Relaxed structures: Pbam Ca2SnO4(101) on F-43m GaP(110)

1 cell of Ca2SnO4(101) on 3 of GaP(110), with [10-1] along [1-1-2]; the film is strained by +0.7% and −2.8% in the plane and +0.9% along its normal. The learned potential PET-MAD placed the film on the substrate, for up to three pairs of terminations. DFT then relaxed up to 6 Å on each side of the interface, with the rest of the substrate held and the rest of the film rigid, and the same atoms of each slab alone.

The strained slab of Pbam Ca2SnO4(101) alone (26 Ca, 52 O and 13 Sn atoms), relaxed in r2SCAN+rVV10:
91
Lattice="3.8427 5.4344 0 -7.6854 5.4344 0 0 0 32" pbc="T T F"
O -0.43 1.701 7.025
O 0.706 5.572 7.016
Ca -1.372 6.013 7.259
Ca 0.983 3.404 7.512
Sn -2.284 1.88 7.581
O -0.338 8.014 7.708
O -1.747 3.946 8.193
O -5.167 6.774 8.215
O 2.888 4.247 8.495
Ca -4.112 4.693 8.618
Ca 0.421 0.622 8.893
O -2.579 6.529 9.143
Sn -3.869 8.062 9.082
O -2.112 1.538 9.614
O -2.238 9.363 9.673
O 0.532 2.903 9.817
Ca -0.632 7.423 10.079
Sn -1.357 3.429 10.247
Ca 1.733 4.822 10.469
O -3.276 3.92 10.665
O -0.634 5.268 11.062
O -4.311 8.102 11.075
O -0.073 0.214 11.283
Ca -3.095 6.053 11.523
Sn -2.783 9.493 11.734
Ca 1.288 2.009 11.886
O -1.677 7.85 12.11
O -1.141 2.864 12.332
O -5.135 5.364 12.49
O 1.497 4.205 12.741
Ca -3.516 3.28 12.922
Sn -0.41 4.711 13.133
Ca 2.694 6.143 13.343
O -2.317 5.218 13.525
O -3.371 9.488 13.777
O 0.33 6.571 13.923
O 0.869 1.563 14.174
Ca -2.177 7.411 14.358
Sn -5.706 5.373 14.567
Ca 2.296 3.337 14.775
O -4.592 3.749 14.959
O -0.211 4.18 15.212
O -4.197 6.691 15.358
O 2.435 5.533 15.609
Ca -2.577 4.608 15.79
Sn 0.529 6.038 16.001
Ca -0.21 2.036 16.211
O -1.378 6.546 16.393
O -6.275 5.381 16.645
O -2.574 2.464 16.791
O 1.808 2.891 17.042
Ca -1.239 8.739 17.226
Sn -4.768 6.7 17.435
Ca 3.235 4.664 17.643
O -3.653 5.077 17.826
O 0.727 5.507 18.08
O -3.258 8.019 18.225
O -0.469 1.426 18.477
Ca -1.639 5.935 18.657
Sn -2.375 1.931 18.869
Ca 0.729 3.363 19.079
O -0.439 7.873 19.261
O -5.336 6.708 19.513
O -1.636 3.791 19.658
O 2.734 4.223 19.887
Ca -4.075 4.639 20.115
Sn -3.847 8.016 20.27
Ca 0.307 0.586 20.478
O -2.711 6.431 20.717
O 1.693 6.81 20.931
O -2.32 9.409 20.916
O 0.49 2.72 21.334
Ca -0.668 7.254 21.529
Sn -1.428 3.217 21.752
Ca 1.683 4.653 21.917
O -3.317 3.745 22.179
O -4.391 8.144 22.331
O -0.665 5.103 22.378
O 3.632 5.547 22.851
Sn -2.753 9.452 22.917
Ca -3.214 6.032 23.117
Ca 1.319 1.944 23.384
O -1.821 7.827 23.498
O -1.045 2.694 23.804
O -5.308 5.306 23.804
O 1.401 4.051 24.296
Sn -0.498 4.762 24.421
Ca -3.764 3.234 24.503
Ca 2.433 6.055 24.747
O -2.355 4.938 24.975
O 0.357 6.502 25.002
